Relaxed point defects in HgIn4As4Se (R3m)

Each is one defect in a periodic cell, named by the atoms that it adds and removes. Nearby atoms may have rearranged, and its site needn't be the most stable one. Unless it was free, the lattice is the bulk crystal's, which may come from another functional.

Se in place of one In atom (As28Hg7In27Se8, charge +1), relaxed in r2SCAN+rVV10:
70
Lattice="-8.6085 -7.4552 0 2.1521 -11.1828 0 0 -2.4851 17.6427" pbc="T T T"
Hg -4.271 -7.466 0.02
As -6.477 -18.657 2.531
As -4.311 -14.898 2.537
As -2.199 -11.207 2.549
As -6.487 -11.14 2.527
As -2.101 -3.677 2.546
As -0.009 -7.473 2.559
As -4.282 -7.421 2.578
Se -6.415 -16.2 3.413
In -4.367 -12.388 3.45
In -6.419 -8.673 3.438
In -2.165 -8.747 3.443
In 0.02 -4.965 3.441
In -4.259 -4.934 3.414
In -0.048 -12.397 3.469
As -6.455 -16.176 6.104
As -4.309 -12.422 6.078
As -0.005 -12.429 6.091
As -6.463 -8.704 6.071
As -2.167 -8.694 6.075
As -4.299 -4.952 6.054
As -0.009 -4.97 6.072
In -4.259 -17.419 6.938
In -6.456 -13.664 6.936
In -2.155 -6.214 6.944
In -2.155 -13.674 6.959
In -0.032 -9.957 6.952
In -4.306 -9.946 6.956
In 0.006 -2.496 6.952
As -4.308 -17.387 9.576
As -6.46 -13.677 9.572
As -2.155 -13.658 9.59
As -4.31 -9.934 9.586
As 0.006 -9.927 9.584
As -2.158 -6.206 9.579
As -0.005 -2.483 9.584
In -6.448 -18.644 10.445
In -6.453 -11.196 10.435
In -2.145 -11.177 10.445
In -4.301 -7.456 10.449
In -4.296 -14.913 10.452
In -0.002 -7.452 10.455
In -2.151 -3.733 10.451
As -6.455 -18.64 13.088
As -4.303 -14.911 13.092
As -6.454 -11.191 13.077
As -2.145 -11.179 13.084
As -4.297 -7.46 13.091
As 0.001 -7.45 13.095
As -2.156 -3.735 13.093
In -6.45 -16.161 13.926
In -2.149 -16.169 13.939
In -4.29 -12.429 13.92
In 0.009 -12.44 13.921
In -6.446 -8.713 13.909
In -2.138 -8.708 13.944
In 0.01 -4.972 13.936
Se -6.46 -16.13 16.541
Se -4.299 -12.411 16.531
Se -0.033 -12.432 16.537
Se -6.424 -8.714 16.527
Se -0.009 -4.924 16.547
Se -2.163 -16.171 16.553
Se -2.131 -8.691 16.557
Hg -6.45 -21.047 17.59
Hg -4.334 -17.428 17.598
Hg -2.178 -13.689 17.629
Hg -6.458 -13.633 17.601
Hg 0.029 -9.959 17.626
Hg -2.141 -6.21 17.625

Se in place of one In atom (As28Hg7In27Se8, charge +2, atomic moments summing to 0.5 μB), relaxed in r2SCAN+rVV10:
70
Lattice="-8.6085 -7.4552 0 2.1521 -11.1828 0 0 -2.4851 17.6427" pbc="T T T"
As -6.455 -18.611 2.541
As -4.344 -14.912 2.535
As -2.206 -11.246 2.534
As -6.511 -11.118 2.516
As -2.128 -3.689 2.533
As 0.002 -7.486 2.562
As -4.24 -7.423 2.552
Se -6.426 -16.188 3.422
In -4.263 -4.961 3.447
In -4.397 -12.378 3.464
In -0.047 -12.413 3.479
In -2.161 -8.797 3.464
In -6.371 -8.663 3.458
In 0.012 -4.955 3.457
As -6.453 -16.159 6.069
As -4.3 -12.412 6.081
As -0.002 -12.429 6.093
As -6.463 -8.708 6.079
As -2.172 -8.688 6.083
As -0.022 -4.959 6.078
As -4.295 -4.947 6.072
In -4.245 -17.426 6.938
In -6.457 -13.622 6.926
In -0.043 -9.959 6.945
In -2.152 -13.668 6.972
In -4.304 -9.941 6.973
In -2.154 -6.214 6.964
In 0.004 -2.489 6.97
As -4.318 -17.381 9.572
As -6.462 -13.69 9.56
As -2.151 -13.654 9.597
As -4.31 -9.936 9.594
As 0.021 -9.915 9.577
As -2.164 -6.208 9.59
As -0.007 -2.488 9.595
In -4.293 -14.909 10.449
In -6.454 -11.204 10.429
In -2.135 -11.17 10.437
In -4.308 -7.457 10.449
In -6.447 -18.647 10.451
In -0.005 -7.445 10.462
In -2.154 -3.736 10.463
As -6.455 -18.638 13.093
As -4.304 -14.911 13.088
As -6.455 -11.194 13.071
As -2.138 -11.172 13.079
As -4.297 -7.46 13.094
As 0 -7.44 13.104
As -2.165 -3.738 13.106
In -6.452 -16.158 13.913
In -2.16 -16.173 13.943
In -4.287 -12.427 13.898
In 0.007 -12.439 13.913
In -6.444 -8.716 13.895
In -2.133 -8.707 13.943
In 0.009 -4.96 13.942
Se -6.461 -16.117 16.538
Se -4.294 -12.412 16.515
Se -0.039 -12.441 16.539
Se -6.416 -8.729 16.522
Se -2.184 -16.188 16.568
Se -2.105 -8.7 16.567
Se -0.011 -4.914 16.565
Hg -6.454 -21.034 17.576
Hg -4.365 -17.448 17.568
Hg -2.189 -13.697 17.613
Hg -6.445 -13.619 17.589
Hg -4.255 -9.957 17.634
Hg 0.063 -9.976 17.609
Hg -2.145 -6.215 17.607

Hg in place of one Se atom (As28Hg8In28Se6, charge -2), relaxed in r2SCAN+rVV10:
70
Lattice="-8.6085 -7.4552 0 2.1521 -11.1828 0 0 -2.4851 17.6427" pbc="T T T"
Hg -6.838 -12.075 0.344
Hg -0.833 -7.046 0.513
As -4.326 -14.871 2.146
As -6.456 -18.626 2.488
As -2.184 -11.188 2.526
As -4.323 -7.45 2.497
As -2.13 -3.721 2.563
As -6.447 -11.18 2.746
As -0.082 -7.484 2.861
In -4.397 -4.908 3.244
In -6.327 -16.126 3.288
In -4.289 -12.561 3.377
In 0.008 -12.404 3.37
In -6.459 -8.655 3.411
In -2.276 -8.778 3.532
In -0.006 -4.942 3.572
As -4.307 -4.942 5.95
As -6.428 -16.15 5.985
As -4.262 -12.449 6.048
As 0.033 -12.409 6.032
As -6.436 -8.677 6.07
As -2.189 -8.716 6.161
As -0.004 -4.983 6.187
In -4.262 -17.371 6.915
In -6.401 -13.697 6.934
In -2.095 -13.676 6.932
In 0.039 -9.936 6.922
In -2.207 -6.202 6.938
In 0.032 -2.481 6.93
In -4.322 -9.991 6.978
As -4.236 -17.388 9.559
As -6.382 -13.671 9.575
As -2.059 -13.65 9.577
As -4.252 -9.951 9.621
As 0.058 -9.914 9.571
As -2.154 -6.189 9.579
As 0.075 -2.512 9.558
In -6.383 -18.665 10.378
In -4.206 -14.912 10.44
In 0.032 -7.41 10.437
In -6.381 -11.207 10.501
In -2.07 -11.184 10.502
In -4.255 -7.469 10.511
In -2.066 -3.721 10.497
As -6.277 -18.777 12.978
As -4.11 -14.944 13.061
As -6.311 -11.239 13.139
As -4.136 -7.506 13.141
As 0.235 -7.506 13.052
As -1.975 -3.736 13.133
As -2.027 -11.218 13.16
In -6.129 -16.355 13.938
In -1.956 -16.189 13.97
In -4.173 -12.5 14.043
In 0.17 -12.429 14.005
In -6.296 -8.769 14.021
In -1.901 -8.724 14.024
In 0.152 -5.051 13.993
Hg 0.927 -8.95 16.107
Se -2.018 -15.978 16.551
Se -4.535 -12.734 16.612
Se 0.091 -12.091 16.598
Se -2.649 -8.593 16.552
Se -6.472 -8.443 16.592
Se 0.198 -4.973 16.596
Hg -4.814 -16.575 16.95
Hg -6.426 -21.059 17.514
Hg -2.06 -13.431 17.564
Hg -4.741 -10.276 17.568
Hg -2.059 -6.036 17.618

Hg in place of one Se atom (As28Hg8In28Se6, charge -4), loosely relaxed in r2SCAN+rVV10:
70
Lattice="-8.6085 -7.4552 0 2.1521 -11.1828 0 0 -2.4851 17.6427" pbc="T T T"
Hg -2.024 -3.722 0.008
As -4.299 -14.896 2.408
As -0.052 -7.436 2.42
As -6.458 -18.598 2.504
As -6.474 -11.187 2.509
As -2.206 -11.219 2.531
As -4.317 -7.482 2.561
As -2.108 -3.74 2.582
In -6.476 -16.074 3.311
In 0.006 -12.411 3.348
In -4.333 -4.956 3.326
In -4.351 -12.49 3.438
In -6.483 -8.73 3.381
In -2.121 -8.715 3.372
In 0.055 -5.037 3.457
As -6.467 -16.145 5.992
As 0.014 -12.413 6.018
As -6.455 -8.686 6.044
As -2.159 -8.718 6.048
As -4.304 -4.971 6.012
As -4.31 -12.43 6.089
As 0.001 -4.962 6.105
In -4.309 -17.383 6.916
In -2.123 -13.68 6.911
In -4.304 -9.948 6.946
In 0.018 -9.942 6.935
In -2.162 -6.23 6.925
In 0.013 -2.468 6.947
In -6.453 -13.698 6.965
As -2.141 -13.661 9.549
As -4.352 -17.392 9.556
As -6.453 -13.708 9.596
As -4.308 -9.952 9.581
As 0.021 -9.949 9.574
As -2.161 -6.224 9.564
As 0.018 -2.461 9.581
In -4.336 -7.452 10.428
In -2.128 -3.73 10.42
In -4.265 -14.931 10.516
In -6.456 -11.221 10.453
In -2.126 -11.191 10.467
In -0.014 -7.479 10.524
In -6.454 -18.645 10.614
As -4.367 -7.45 13.043
As -2.109 -3.708 13.046
As -4.439 -15.002 13.134
As -6.449 -11.222 13.077
As -2.134 -11.181 13.1
As -6.456 -18.397 13.245
As 0.098 -7.586 13.15
In -2.16 -16.101 13.826
In -4.253 -12.507 13.905
In -6.54 -8.73 13.929
In -2.182 -8.651 13.89
In -0.005 -5.078 13.881
In 0.087 -12.414 13.964
In -6.455 -15.89 14.962
Se -2.026 -16.353 16.42
Se -4.37 -12.606 16.518
Se -6.297 -8.796 16.522
Se -2.359 -8.69 16.491
Se 0.117 -4.981 16.51
Se -0.153 -12.485 16.568
Hg -6.361 -18.195 16.701
Hg -6.582 -14.219 17.512
Hg -8.592 -9.966 17.531
Hg 0.185 -8.979 17.465
Hg -4.539 -16.189 17.57
Hg -2.166 -13.923 17.565
Hg -4.272 -10.23 17.635

Hg in place of one Se atom (As28Hg8In28Se6, charge -1, atomic moments summing to 0.6 μB), relaxed in r2SCAN+rVV10:
70
Lattice="-8.6085 -7.4552 0 2.1521 -11.1828 0 0 -2.4851 17.6427" pbc="T T T"
Hg -6.371 -18.372 0.024
Hg -4.547 -7.781 0.007
Hg -6.768 -10.647 0.275
Hg -0.604 -7.471 0.297
As -4.365 -14.873 2.098
As -2.175 -11.162 2.546
As -2.172 -3.708 2.54
As -6.443 -18.618 2.58
As -4.327 -7.452 2.558
As -6.46 -11.147 2.731
As -0.041 -7.489 2.75
In -6.327 -16.11 3.347
In -4.278 -12.556 3.316
In -4.421 -4.902 3.252
In -0.004 -12.402 3.393
In -6.446 -8.651 3.526
In -2.227 -8.729 3.521
In -0.048 -4.96 3.457
As -6.417 -16.154 6.014
As -4.292 -12.459 5.996
As 0.02 -12.428 6.044
As -4.299 -4.966 5.951
As -6.44 -8.687 6.145
As -2.16 -8.722 6.142
As 0.006 -4.984 6.096
In -4.254 -17.371 6.943
In -6.425 -13.699 6.935
In -2.129 -13.695 6.898
In 0.052 -9.95 6.926
In -2.164 -6.213 6.94
In 0.014 -2.503 6.948
In -4.295 -10.008 6.954
As -2.091 -13.697 9.543
As -4.239 -17.417 9.573
As -6.412 -13.714 9.575
As -4.251 -9.984 9.593
As 0.059 -9.955 9.575
As -2.094 -6.252 9.594
As 0.056 -2.513 9.579
In -6.387 -18.666 10.437
In -4.234 -14.944 10.439
In -6.394 -11.239 10.443
In -2.078 -11.234 10.45
In -2.089 -3.767 10.435
In -4.239 -7.496 10.47
In 0.071 -7.502 10.554
As -6.323 -18.699 13.069
As -4.178 -14.98 13.062
As -6.343 -11.278 13.079
As -2.053 -11.24 13.101
As -4.207 -7.508 13.107
As -1.993 -3.779 13.069
As 0.274 -7.636 13.225
In -1.993 -16.176 13.913
In -4.189 -12.523 13.937
In 0.139 -12.473 13.916
In -6.359 -8.821 13.945
In -2.011 -8.738 13.93
In 0.134 -5.108 13.913
In -6.048 -16.384 14.324
Se -2.123 -16.094 16.512
Se -4.4 -12.702 16.546
Se 0.06 -12.218 16.532
Se -2.479 -8.753 16.528
Se -6.365 -8.611 16.54
Se -0.169 -4.726 16.5
Hg 1.066 -8.09 16.642
Hg -4.848 -16.975 16.933
Hg -1.98 -13.649 17.616
Hg -2.227 -6.239 17.616

Hg in place of one Se atom (As28Hg8In28Se6, charge -3, atomic moments summing to 0.6 μB), loosely relaxed in r2SCAN+rVV10:
70
Lattice="-8.6085 -7.4552 0 2.1521 -11.1828 0 0 -2.4851 17.6427" pbc="T T T"
Hg -4.272 -7.742 0.04
Hg -2.003 -3.733 0.045
As -0.033 -7.413 2.347
As -4.306 -14.876 2.38
As -6.464 -18.597 2.526
As -6.48 -11.194 2.458
As -2.202 -11.208 2.548
As -4.319 -7.468 2.591
As -2.113 -3.733 2.608
In -6.475 -16.062 3.291
In -2.102 -8.697 3.346
In -4.344 -4.939 3.331
In -4.361 -12.474 3.428
In -0.001 -12.407 3.38
In -6.487 -8.744 3.369
In 0.058 -5.034 3.444
As -6.471 -16.141 5.977
As -6.462 -8.69 6.037
As -2.15 -8.708 6.026
As -4.303 -4.969 6.019
As -4.314 -12.429 6.082
As -0.005 -12.422 6.051
As 0.006 -4.967 6.095
In -4.313 -17.381 6.901
In -2.149 -13.689 6.947
In -4.301 -9.942 6.926
In 0.015 -9.938 6.931
In -2.153 -6.233 6.931
In 0.01 -2.474 6.944
In -6.452 -13.701 6.965
As -4.346 -17.398 9.549
As -6.457 -13.702 9.603
As -2.174 -13.684 9.596
As -4.305 -9.95 9.567
As 0.016 -9.956 9.575
As -2.149 -6.233 9.579
As 0.012 -2.472 9.583
In -4.331 -7.457 10.428
In -2.134 -3.739 10.427
In -6.451 -11.214 10.457
In -2.137 -11.195 10.47
In 0.007 -7.495 10.533
In -6.45 -18.651 10.578
In -4.313 -14.957 10.557
As -4.362 -7.432 13.046
As -6.449 -11.206 13.083
As -2.133 -11.163 13.104
As -2.125 -3.698 13.055
As -6.45 -18.411 13.212
As -4.438 -14.974 13.205
As 0.076 -7.542 13.181
In -2.157 -16.101 13.866
In -4.254 -12.463 13.935
In -6.522 -8.719 13.936
In -2.191 -8.644 13.913
In -0.011 -5.033 13.91
In 0.081 -12.404 13.96
In -6.501 -15.933 14.894
Se -2 -16.331 16.454
Se -4.341 -12.593 16.541
Se -6.296 -8.812 16.537
Se -2.384 -8.678 16.509
Se 0.132 -5.003 16.53
Hg -6.353 -18.246 16.551
Se -0.123 -12.478 16.57
Hg 0.183 -9.01 17.376
Hg -4.539 -16.267 17.505
Hg -6.523 -14.245 17.453
Hg -2.151 -13.911 17.596
Hg -8.59 -10 17.564

Hg in place of one As atom (As27Hg8In28Se7, charge +1), loosely relaxed in r2SCAN+rVV10:
70
Lattice="-8.6085 -7.4552 0 2.1521 -11.1828 0 0 -2.4851 17.6427" pbc="T T T"
Hg -4.208 -7.584 0.043
Hg 0.034 -7.412 0.034
Hg -4.38 -14.827 0.095
Hg -2.14 -11.314 0.072
Hg -6.368 -11.195 0.057
Hg -2.266 -3.831 0.152
Hg -6.293 -18.698 2.426
As -4.452 -15.131 2.629
As -6.452 -11.235 2.602
As -2.42 -11.195 2.607
As -0.132 -7.353 2.583
As -4.137 -7.298 2.573
As -2.132 -3.428 2.661
In -6.187 -8.722 3.277
In -4.443 -12.637 3.504
In -0.147 -12.046 3.498
In -2.181 -8.724 3.482
In -0.072 -4.855 3.465
In -4.255 -4.826 3.467
In -6.748 -16.108 3.581
As -6.453 -8.679 5.957
As -4.312 -12.434 6.12
As -0.012 -12.397 6.111
As -2.152 -8.695 6.118
As -0.002 -4.954 6.097
As -4.301 -4.945 6.1
As -6.488 -16.164 6.175
In -4.283 -17.425 6.932
In -4.325 -9.93 6.939
In 0.029 -2.459 6.917
In -6.462 -13.654 6.994
In -2.146 -13.664 6.996
In -2.145 -6.205 6.961
In -0.026 -9.958 7.054
As -4.309 -17.408 9.58
As -6.46 -13.666 9.625
As -2.15 -13.662 9.63
As -4.307 -9.946 9.59
As -2.154 -6.201 9.602
As 0.005 -2.477 9.568
As -0.005 -9.944 9.673
In -4.297 -7.466 10.446
In -6.441 -18.661 10.485
In -4.296 -14.934 10.454
In -6.456 -11.18 10.466
In -2.155 -11.193 10.502
In -0.003 -7.453 10.469
In -2.132 -3.724 10.472
As -6.444 -18.667 13.135
As -4.292 -14.917 13.097
As -6.457 -11.177 13.115
As -2.148 -11.183 13.149
As 0.021 -7.467 13.106
As -4.28 -7.449 13.088
As -2.135 -3.727 13.131
In -6.426 -16.182 13.925
In -2.137 -16.163 13.945
In -4.305 -12.439 13.936
In -6.406 -8.7 13.949
In 0.021 -5.003 13.949
In 0.008 -12.441 13.999
In -2.128 -8.692 13.951
Se -6.467 -16.143 16.535
Se -4.26 -12.471 16.545
Se -2.184 -16.219 16.564
Se -2.137 -8.689 16.557
Se -6.311 -8.646 16.576
Se -0.021 -5.129 16.579
Se 0.004 -12.445 16.654
Hg -8.467 -10.033 16.972

Hg in place of one As atom (As27Hg8In28Se7, charge +3), relaxed in r2SCAN+rVV10:
70
Lattice="-8.6085 -7.4552 0 2.1521 -11.1828 0 0 -2.4851 17.6427" pbc="T T T"
Hg -2.158 -11.302 0.016
Hg -6.464 -18.622 2.381
As -4.279 -14.93 2.497
As -6.526 -11.23 2.511
As -0.025 -7.457 2.528
As -4.256 -7.39 2.533
As -2.109 -3.753 2.508
As -2.216 -11.18 2.567
In -4.374 -12.456 3.453
In -2.143 -8.703 3.485
In -0.021 -4.988 3.514
In -4.279 -4.933 3.469
In -6.449 -15.78 3.586
In -0.328 -12.619 3.587
In -6.099 -8.897 3.565
As -6.457 -16.163 6.137
As -4.317 -12.417 6.077
As 0.024 -12.399 6.129
As -6.484 -8.673 6.111
As -2.184 -8.68 6.1
As -0.002 -4.993 6.116
As -4.285 -4.935 6.083
In -4.256 -17.368 6.97
In -6.437 -13.658 7.002
In -2.163 -13.652 6.979
In -4.306 -9.955 6.983
In -0.036 -9.911 6.982
In -2.161 -6.213 6.991
In 0.007 -2.527 6.974
As -4.308 -17.391 9.59
As -6.46 -13.663 9.617
As -2.148 -13.652 9.597
As -4.318 -9.935 9.604
As 0 -9.933 9.6
As -2.164 -6.198 9.61
As 0 -2.476 9.593
In -4.292 -14.915 10.437
In -2.147 -11.177 10.446
In -0.008 -7.455 10.444
In -6.45 -18.643 10.451
In -6.46 -11.184 10.466
In -4.305 -7.457 10.451
In -2.142 -3.72 10.456
As -6.456 -18.65 13.098
As -4.299 -14.91 13.072
As -6.465 -11.173 13.109
As -2.162 -11.175 13.087
As -0.003 -7.465 13.081
As -4.294 -7.449 13.089
As -2.14 -3.713 13.1
In -6.443 -16.165 13.868
In -2.137 -16.151 13.881
In -4.305 -12.437 13.882
In -0.011 -12.421 13.921
In -6.431 -8.691 13.918
In -2.144 -8.706 13.914
In 0.006 -4.998 13.901
Se -2.176 -16.185 16.506
Se -6.471 -16.11 16.493
Se -4.238 -12.46 16.509
Se -2.148 -8.718 16.532
Se -0.067 -12.386 16.578
Se -6.352 -8.669 16.568
Se -0.004 -5.074 16.551
Hg 0.023 -2.503 16.861
Hg -4.374 -17.325 17.576
Hg -6.34 -13.651 17.596
Hg -4.217 -10.055 17.624
Hg 0.045 -9.864 17.609
Hg -2.247 -6.262 17.588

Hg in place of one As atom (As27Hg8In28Se7, charge -1), relaxed in r2SCAN+rVV10:
70
Lattice="-8.6085 -7.4552 0 2.1521 -11.1828 0 0 -2.4851 17.6427" pbc="T T T"
Hg -2.149 -11.219 0.028
Hg -0.005 -7.597 0.042
Hg -4.215 -7.406 0.034
Hg -4.242 -14.96 0.061
Hg -6.411 -10.953 0.073
As -6.473 -18.616 2.56
As -4.29 -14.912 2.63
As -2.174 -11.171 2.589
As -6.463 -11.147 2.624
As -0.018 -7.482 2.599
As -4.298 -7.441 2.595
As -2.159 -3.712 2.559
In -0.01 -12.422 3.426
In -6.459 -8.666 3.439
In -0.007 -4.994 3.373
In -6.451 -16.154 3.458
In -4.308 -12.43 3.452
In -2.163 -8.703 3.468
In -4.277 -4.972 3.469
As -0.007 -5.03 6.011
As -6.465 -16.163 6.101
As -4.316 -12.434 6.097
As -0.031 -12.427 6.072
As -6.48 -8.679 6.071
As -2.192 -8.699 6.099
As -4.286 -4.974 6.108
In -0.012 -2.55 6.825
In -0.027 -9.944 6.949
In -4.291 -17.395 6.976
In -6.462 -13.684 6.972
In -2.162 -13.686 6.996
In -4.342 -9.953 6.956
In -2.131 -6.228 6.998
As -0.028 -2.661 9.429
As -4.366 -17.465 9.595
As -6.462 -13.688 9.613
As -2.201 -13.722 9.643
As -4.351 -9.955 9.584
As -0.021 -9.982 9.573
As -2.131 -6.263 9.637
In -6.518 -18.874 10.32
In -2.188 -11.206 10.444
In -4.355 -15.003 10.516
In -6.478 -11.207 10.502
In -4.318 -7.478 10.455
In 0.042 -7.527 10.53
In -2.161 -3.771 10.49
Hg -6.343 -18.713 12.964
As 0.042 -14.71 13.12
As -2.411 -11.116 13.07
As -6.497 -11.04 13.143
As -4.087 -7.316 13.079
As -4.45 -15.036 13.173
As 0.182 -7.457 13.181
In -0.151 -12.109 13.834
In -2.113 -16.005 13.898
In -4.474 -12.511 13.923
In -2.028 -8.645 13.917
In -0.017 -4.914 13.923
In -6.216 -8.484 13.966
In -6.479 -16.398 14.361
Se -2.145 -16.155 16.526
Se -0.04 -12.455 16.474
Se -4.262 -12.381 16.531
Se -2.078 -8.69 16.539
Se 0.001 -4.918 16.547
Se -6.386 -8.711 16.582
Se -6.448 -16.053 16.9
Hg 2.134 -13.599 17.63
Hg -2.131 -6.208 17.633

Hg in place of one As atom (As27Hg8In28Se7, charge -3), relaxed in r2SCAN+rVV10:
70
Lattice="-8.6085 -7.4552 0 2.1521 -11.1828 0 0 -2.4851 17.6427" pbc="T T T"
Hg -6.45 -18.58 -0.001
Hg -4.291 -7.454 0.033
Hg -6.494 -11.212 0.053
Hg -2.216 -11.215 0.071
As -0.004 -7.456 2.542
As -2.15 -3.71 2.531
As -6.466 -18.627 2.58
As -4.323 -14.908 2.564
As -2.191 -11.2 2.639
As -6.479 -11.148 2.622
As -4.299 -7.443 2.607
In -6.463 -16.154 3.444
In 0.003 -12.433 3.438
In -2.142 -8.701 3.439
In -4.291 -4.95 3.41
In -0.014 -4.986 3.423
In -4.341 -12.446 3.468
In -6.456 -8.674 3.471
As -4.282 -4.936 6.049
As -6.452 -16.163 6.083
As -4.323 -12.429 6.107
As 0.014 -12.412 6.078
As -6.474 -8.683 6.11
As -2.17 -8.695 6.075
As -0.008 -4.991 6.064
In -4.259 -17.373 6.969
In -6.463 -13.695 6.978
In -2.133 -13.65 6.965
In -4.312 -9.942 6.982
In -0.011 -9.929 6.976
In -2.156 -6.22 6.969
In -0.001 -2.522 6.987
As -4.289 -17.38 9.576
As -6.442 -13.686 9.6
As -2.123 -13.628 9.589
As -4.313 -9.942 9.61
As 0.029 -9.941 9.584
As -2.147 -6.211 9.598
As 0.002 -2.458 9.598
In -4.248 -14.91 10.478
In -6.474 -11.204 10.477
In -2.125 -11.15 10.506
In -4.302 -7.452 10.501
In 0.008 -7.474 10.495
In -2.126 -3.728 10.487
In -6.412 -18.619 10.635
As -0.179 -14.978 13.11
As -4.179 -14.794 13.104
As -6.449 -11.297 13.1
As -2.104 -11.153 13.135
As -4.302 -7.639 13.124
As 0.036 -7.327 13.119
Hg -6.502 -18.517 13.296
In -2.238 -16.36 13.916
In -6.36 -16.006 13.87
In -6.565 -8.809 13.892
In -2.035 -8.677 13.905
In -0.097 -4.879 13.894
In 0.047 -12.516 13.957
In -4.232 -12.351 13.956
Se -2.195 -16.178 16.545
Se -2.13 -8.697 16.542
Se -0.001 -4.921 16.533
Se -6.462 -16.078 16.564
Se -0.104 -12.502 16.631
Se -4.334 -12.426 16.575
Se -6.404 -8.739 16.582
Hg -4.368 -17.428 17.619
Hg 0.041 -9.982 17.591
Hg -2.141 -6.194 17.586

Hg in place of one As atom (As27Hg8In28Se7, charge +2, atomic moments summing to 0.5 μB), relaxed in r2SCAN+rVV10:
70
Lattice="-8.6085 -7.4552 0 2.1521 -11.1828 0 0 -2.4851 17.6427" pbc="T T T"
Hg -2.167 -11.302 0.019
Hg -6.339 -11.169 0.015
Hg -4.202 -7.568 0.021
Hg -2.249 -3.793 0.015
Hg -6.439 -18.658 2.492
As -4.304 -14.974 2.527
As -0.039 -7.442 2.545
As -6.503 -11.204 2.559
As -2.304 -11.186 2.563
As -4.189 -7.385 2.56
As -2.113 -3.664 2.561
In -6.235 -8.74 3.42
In -4.404 -12.49 3.467
In -0.231 -12.414 3.489
In -2.138 -8.728 3.476
In -0.025 -4.959 3.48
In -4.258 -4.921 3.456
In -6.493 -15.875 3.565
As -6.458 -8.692 6.043
As -6.459 -16.174 6.137
As -4.31 -12.431 6.088
As 0.011 -12.413 6.088
As -2.162 -8.693 6.098
As -4.294 -4.955 6.079
As 0 -4.981 6.097
In 0.02 -2.497 6.939
In -4.265 -17.414 6.953
In -6.446 -13.663 6.984
In -2.148 -13.671 6.963
In -4.306 -9.951 6.956
In -0.026 -9.947 6.984
In -2.151 -6.216 6.968
As -4.307 -17.399 9.583
As -6.459 -13.665 9.607
As -2.148 -13.658 9.59
As -4.311 -9.941 9.589
As 0.003 -9.937 9.607
As -2.162 -6.202 9.598
As 0.001 -2.478 9.571
In -4.292 -14.921 10.431
In -2.145 -11.185 10.448
In -4.302 -7.465 10.445
In -0.005 -7.455 10.441
In -6.447 -18.651 10.455
In -6.458 -11.182 10.452
In -2.14 -3.723 10.45
As -6.455 -18.655 13.105
As -4.299 -14.912 13.069
As -6.468 -11.174 13.099
As -2.162 -11.179 13.091
As -0.001 -7.462 13.08
As -4.294 -7.45 13.085
As -2.141 -3.717 13.101
In -6.443 -16.167 13.88
In -2.139 -16.154 13.897
In -4.31 -12.438 13.891
In -0.011 -12.426 13.937
In -6.429 -8.696 13.929
In -2.142 -8.704 13.918
In 0.007 -4.997 13.918
Se -2.174 -16.197 16.516
Se -6.466 -16.108 16.498
Se -4.254 -12.454 16.509
Se -2.144 -8.71 16.529
Se -0.059 -12.392 16.591
Se -6.347 -8.675 16.574
Se -0.005 -5.087 16.562
Hg -8.576 -9.975 16.893
Hg -4.38 -17.331 17.612
Hg 0.044 -9.856 17.63

Hg in place of one As atom (As27Hg8In28Se7, charge -2, atomic moments summing to 0.6 μB), relaxed in r2SCAN+rVV10:
70
Lattice="-8.6085 -7.4552 0 2.1521 -11.1828 0 0 -2.4851 17.6427" pbc="T T T"
Hg -6.456 -18.618 0.012
Hg -4.297 -14.967 0.036
Hg -4.177 -7.484 0.029
Hg 0.039 -7.549 0.013
Hg -2.199 -11.271 0.061
Hg -6.447 -11.069 0.057
As -2.145 -3.711 2.538
As -6.464 -18.628 2.588
As -4.299 -14.905 2.611
As -6.467 -11.158 2.619
As -2.181 -11.185 2.622
As -0.009 -7.474 2.583
As -4.296 -7.445 2.593
In -0.002 -12.43 3.436
In -4.272 -4.962 3.425
In -0.007 -4.995 3.398
In -6.45 -16.154 3.454
In -4.319 -12.434 3.473
In -6.45 -8.682 3.451
In -2.158 -8.699 3.454
As -0.005 -5.016 6.036
As -6.457 -16.155 6.091
As -4.32 -12.426 6.112
As -0.009 -12.42 6.075
As -6.468 -8.684 6.084
As -2.189 -8.688 6.084
As -4.269 -4.943 6.062
In -4.259 -17.376 6.933
In -0.027 -9.929 6.936
In -0.001 -2.542 6.888
In -6.46 -13.685 6.986
In -2.148 -13.664 6.985
In -4.322 -9.943 6.982
In -2.145 -6.218 6.995
As -4.313 -17.398 9.537
As -0.025 -9.936 9.544
As -0.018 -2.537 9.489
As -6.464 -13.662 9.618
As -2.176 -13.667 9.621
As -4.329 -9.937 9.609
As -2.151 -6.216 9.63
In -6.471 -18.702 10.376
In -4.319 -14.952 10.498
In -6.486 -11.172 10.501
In -2.152 -11.175 10.486
In -4.325 -7.452 10.487
In 0.016 -7.488 10.51
In -2.146 -3.72 10.489
Hg -6.424 -18.685 13
As -4.351 -14.968 13.138
As -0.045 -14.793 13.122
As -2.291 -11.153 13.114
As -6.474 -11.114 13.137
As -4.218 -7.459 13.117
As 0.095 -7.397 13.148
In -2.133 -16.154 13.89
In -4.393 -12.479 13.904
In -2.059 -8.665 13.891
In -0.046 -4.889 13.887
In -0.065 -12.248 13.971
In -6.406 -8.591 14.027
In -6.469 -16.27 14.132
Se -2.166 -16.191 16.529
Se -4.287 -12.434 16.535
Se -2.079 -8.705 16.529
Se 0.004 -4.937 16.527
Se -0.074 -12.499 16.612
Se -6.442 -16.08 16.741
Se -6.369 -8.756 16.66
Hg -2.129 -6.216 17.606
